Relaxed structures: P-4m2 InGaP2(100) [zincblende (110)] on Pnma SrSnO3(001)

2 cells of InGaP2(100) on 1 of SrSnO3(001), with [001] along [100]; the film is strained by +1.4% and +0.2% in the plane and −0.2% along its normal. The learned potential PET-MAD placed the film on the substrate, for up to three pairs of terminations. DFT then relaxed up to 6 Å on each side of the interface, with the rest of the substrate held and the rest of the film rigid, and the same atoms of each slab alone.

The strained slab of P-4m2 InGaP2(100) [zincblende (110)] alone (12 Ga, 12 In and 24 P atoms), relaxed in r2SCAN+rVV10:
48
Lattice="5.7189 0 0 0 8.081 0 0 0 35.84" pbc="T T F"
P 1.733 4.028 6.776
P 1.734 8.069 6.776
Ga 0.712 2.008 7.482
Ga 0.712 6.048 7.482
In 3.18 4.027 8.898
In 3.181 8.068 8.897
P 4.713 2.007 9.072
P 4.713 6.047 9.073
Ga 0.353 2.004 11.043
P 1.66 4.025 10.974
Ga 0.353 6.045 11.043
P 1.661 8.065 10.974
P 4.733 2.004 12.997
In 3.197 4.022 12.999
P 4.733 6.044 12.997
In 3.197 8.062 12.999
Ga 0.334 1.994 14.984
P 1.63 4.013 14.986
Ga 0.334 6.034 14.984
P 1.63 8.053 14.986
P 4.733 2.004 16.972
In 3.197 4.022 16.973
P 4.733 6.044 16.972
In 3.197 8.062 16.973
Ga 0.334 1.994 18.959
P 1.63 4.013 18.96
Ga 0.334 6.034 18.959
P 1.63 8.053 18.96
P 4.733 2.004 20.946
In 3.197 4.022 20.948
P 4.733 6.044 20.946
In 3.197 8.062 20.948
Ga 0.334 1.994 22.933
P 1.63 4.013 22.935
Ga 0.334 6.034 22.933
P 1.63 8.053 22.935
P 4.759 1.997 24.927
In 3.208 4.017 24.898
P 4.759 6.037 24.927
In 3.208 8.057 24.898
P 1.645 4.015 26.931
P 1.645 8.056 26.931
Ga 0.344 1.996 26.951
Ga 0.344 6.036 26.951
In 3.596 4.016 28.495
In 3.596 8.056 28.495
P 4.933 1.995 29.048
P 4.933 6.035 29.048

The interface (12 Ga, 12 In, 42 O, 24 P, 14 Sn and 14 Sr atoms), relaxed in r2SCAN+rVV10:
118
Lattice="5.7189 0 0 0 8.081 0 0 0 56" pbc="T T F"
O 1.72 4.113 6.547
O 1.72 8.008 6.548
O 5.391 2.02 7.125
Sr 2.829 2.022 7.264
Sr 2.865 6.062 7.467
Sn 0.104 0.051 7.632
Sn 0.104 3.989 7.631
O 5.427 6.061 7.723
O 4.044 0.218 8.685
O 4.045 3.822 8.686
O 1.123 0.256 9.354
O 1.123 3.783 9.353
O 2.738 6.06 9.999
Sn 2.858 -0.001 10.394
Sr 5.521 2.021 10.447
Sn 2.857 4.04 10.393
Sr 0.133 6.061 10.444
O 2.976 2.02 10.781
O 4.475 4.323 11.651
O 4.475 7.799 11.651
O 1.615 4.323 12.026
O 1.615 7.799 12.026
O 0.071 2.02 12.888
Sr 3.007 6.061 13.239
Sn 0 0 13.268
Sr 2.712 2.02 13.298
Sn 0 4.04 13.268
O 5.648 6.061 13.649
O 4.103 0.282 14.511
O 4.103 3.758 14.511
O 1.244 0.282 14.885
O 1.244 3.758 14.885
O 2.789 6.061 15.747
Sn 2.859 0 16.128
Sr 5.571 2.02 16.099
Sn 2.859 4.04 16.128
Sr 0.148 6.061 16.157
O 2.93 2.02 16.508
O 4.475 4.323 17.37
O 4.475 7.799 17.37
O 1.615 4.323 17.744
O 1.615 7.799 17.744
O 0.071 2.02 18.606
Sn 0 0 18.987
Sr 2.712 2.02 19.016
Sn 0 4.04 18.987
Sr 3.007 6.061 18.957
O 5.648 6.061 19.367
O 4.103 0.282 20.229
O 4.103 3.758 20.229
O 1.267 0.212 20.632
O 1.267 3.829 20.632
O 2.824 6.061 21.56
Sr 5.57 2.021 21.71
Sr 0.115 6.061 21.819
Sn 2.901 0.01 21.892
Sn 2.901 4.031 21.892
O 2.882 2.02 22.199
O 4.675 4.113 22.895
O 4.675 8.01 22.895
O 1.99 4.211 23.769
O 1.99 7.91 23.769
O 0.174 2.021 24.219
O 5.683 6.061 24.424
Sn 0.133 4.043 24.529
Sn 0.133 8.08 24.529
Sr 3.114 2.019 24.82
Sr 3.198 6.06 25.076
O 4.459 0.081 25.969
O 4.459 3.953 25.968
P 1.135 2.007 27.293
P 1.071 6.048 27.327
Ga 5.512 0.022 27.612
Ga 5.511 3.994 27.611
In 2.577 2.006 29.368
In 2.561 6.046 29.369
P 4.104 4.027 29.485
P 4.104 8.065 29.485
P 1.041 2.006 31.4
Ga 5.462 4.025 31.437
P 1.038 6.046 31.408
Ga 5.462 8.067 31.437
In 2.595 2.006 33.409
P 4.13 4.028 33.407
In 2.595 6.046 33.409
P 4.13 8.068 33.407
P 1.027 1.996 35.396
Ga 5.45 4.018 35.394
P 1.027 6.037 35.396
Ga 5.45 8.059 35.394
In 2.595 2.006 37.383
P 4.13 4.028 37.382
In 2.595 6.046 37.383
P 4.13 8.068 37.382
P 1.027 1.996 39.37
Ga 5.45 4.018 39.369
P 1.027 6.037 39.37
Ga 5.45 8.059 39.369
In 2.595 2.006 41.358
P 4.13 4.028 41.356
In 2.595 6.046 41.358
P 4.13 8.068 41.356
P 1.027 1.996 43.345
Ga 5.45 4.018 43.343
P 1.027 6.037 43.345
Ga 5.45 8.059 43.343
In 2.606 2.001 45.309
P 4.157 4.021 45.337
In 2.606 6.041 45.309
P 4.157 8.061 45.337
P 1.043 1.999 47.341
P 1.043 6.039 47.341
Ga 5.46 4.02 47.361
Ga 5.46 8.06 47.361
In 2.994 2 48.905
In 2.994 6.04 48.905
P 4.33 4.019 49.458
P 4.33 8.059 49.458

The interface (12 Ga, 12 In, 42 O, 24 P, 14 Sn and 14 Sr atoms), relaxed in r2SCAN+rVV10:
118
Lattice="5.7189 0 0 0 8.081 0 0 0 57.6" pbc="T T F"
O 1.72 4.113 7.188
O 1.72 8.008 7.189
O 5.391 2.02 7.766
Sr 2.829 2.022 7.906
Sr 2.865 6.062 8.108
Sn 0.104 0.051 8.273
Sn 0.104 3.989 8.273
O 5.427 6.061 8.365
O 4.044 0.218 9.327
O 4.045 3.822 9.328
O 1.123 0.256 9.995
O 1.123 3.783 9.994
O 2.738 6.06 10.64
Sn 2.858 -0.001 11.035
Sn 2.857 4.04 11.035
Sr 5.521 2.021 11.088
Sr 0.133 6.061 11.085
O 2.976 2.02 11.422
O 4.475 4.323 12.293
O 4.475 7.799 12.293
O 1.615 4.323 12.668
O 1.615 7.799 12.668
O 0.071 2.02 13.53
Sn 0 0 13.91
Sr 2.712 2.02 13.939
Sn 0 4.04 13.91
Sr 3.007 6.061 13.881
O 5.648 6.061 14.29
O 4.103 0.282 15.152
O 4.103 3.758 15.152
O 1.244 0.282 15.527
O 1.244 3.758 15.527
O 2.789 6.061 16.389
Sr 5.571 2.02 16.74
Sn 2.859 0 16.769
Sn 2.859 4.04 16.769
Sr 0.148 6.061 16.798
O 2.93 2.02 17.149
O 4.475 4.323 18.011
O 4.475 7.799 18.011
O 1.615 4.323 18.386
O 1.615 7.799 18.386
O 0.071 2.02 19.248
Sn 0 0 19.628
Sn 0 4.04 19.628
Sr 3.007 6.061 19.599
Sr 2.712 2.02 19.657
O 5.648 6.061 20.008
O 4.103 0.282 20.87
O 4.103 3.758 20.87
O 1.271 0.223 21.267
O 1.271 3.817 21.267
O 2.824 6.061 22.174
Sr 5.577 2.02 22.357
Sn 2.898 0.006 22.533
Sn 2.898 4.034 22.533
Sr 0.153 6.061 22.475
O 2.888 2.02 22.864
O 4.684 4.119 23.507
O 4.684 8.003 23.507
O 1.93 4.271 24.375
O 1.93 7.849 24.376
O 0.323 2.02 24.915
Sn 0.074 0 25.167
Sn 0.074 4.041 25.166
O 5.655 6.061 25.204
Sr 2.968 2.018 25.499
Sr 3.118 6.059 25.8
O 4.346 0.13 26.523
O 4.346 3.904 26.521
P 1.212 2.002 28.184
P 1.129 6.042 28.221
In 5.374 0.027 28.455
In 5.373 3.978 28.455
Ga 2.36 2 30.247
Ga 2.338 6.041 30.245
P 3.65 4.022 30.266
P 3.65 8.06 30.266
P 1.054 2 32.251
In 5.236 4.022 32.257
P 1.056 6.041 32.26
In 5.236 8.06 32.257
Ga 2.372 2 34.241
P 3.668 4.018 34.242
Ga 2.372 6.04 34.241
P 3.668 8.059 34.242
P 1.053 2.009 36.228
In 5.236 4.027 36.23
P 1.053 6.05 36.228
In 5.236 8.068 36.23
Ga 2.372 2 38.216
P 3.668 4.018 38.217
Ga 2.372 6.04 38.216
P 3.668 8.059 38.217
P 1.053 2.009 40.203
In 5.236 4.027 40.205
P 1.053 6.05 40.203
In 5.236 8.068 40.205
Ga 2.372 2 42.19
P 3.668 4.018 42.192
Ga 2.372 6.04 42.19
P 3.668 8.059 42.192
P 1.053 2.009 44.178
In 5.236 4.027 44.179
P 1.053 6.05 44.178
In 5.236 8.068 44.179
Ga 2.389 2.01 46.131
Ga 2.389 6.05 46.131
P 3.695 4.029 46.195
P 3.695 8.07 46.195
P 1.034 2.009 48.103
P 1.034 6.049 48.103
In 5.224 4.029 48.269
In 5.224 8.07 48.269
Ga 2.732 2.008 49.711
Ga 2.732 6.048 49.711
P 3.771 4.027 50.395
P 3.771 8.067 50.395

The strained slab of P-4m2 InGaP2(100) [zincblende (110)] alone (12 Ga, 12 In and 24 P atoms), relaxed in r2SCAN+rVV10:
48
Lattice="5.7189 0 0 0 8.081 0 0 0 35.84" pbc="T T F"
P 1.282 1.993 6.788
P 1.282 6.034 6.788
In 5.66 4.013 7.338
In 5.66 8.054 7.338
Ga 2.4 1.992 8.876
P 3.707 4.013 8.902
Ga 2.4 6.033 8.876
P 3.706 8.053 8.902
P 1.106 1.992 10.908
In 5.277 4.012 10.925
P 1.106 6.032 10.908
In 5.277 8.053 10.925
Ga 2.406 1.989 12.899
P 3.702 4.008 12.9
Ga 2.406 6.029 12.899
P 3.702 8.048 12.9
P 1.086 1.999 14.886
In 5.269 4.017 14.888
P 1.086 6.039 14.886
In 5.269 8.057 14.888
Ga 2.406 1.989 16.873
P 3.702 4.008 16.875
Ga 2.406 6.029 16.873
P 3.702 8.048 16.875
P 1.086 1.999 18.861
In 5.269 4.017 18.862
P 1.086 6.039 18.861
In 5.269 8.057 18.862
Ga 2.406 1.989 20.848
P 3.702 4.008 20.849
Ga 2.406 6.029 20.848
P 3.702 8.048 20.849
P 1.086 1.999 22.835
In 5.269 4.017 22.837
P 1.086 6.039 22.835
In 5.269 8.057 22.837
Ga 2.423 1.999 24.788
Ga 2.423 6.04 24.788
P 3.728 4.019 24.853
P 3.728 8.059 24.853
P 1.068 1.998 26.761
P 1.068 6.039 26.761
In 5.258 4.019 26.927
In 5.258 8.059 26.927
Ga 2.766 1.997 28.368
Ga 2.766 6.038 28.368
P 3.804 4.016 29.052
P 3.804 8.056 29.052
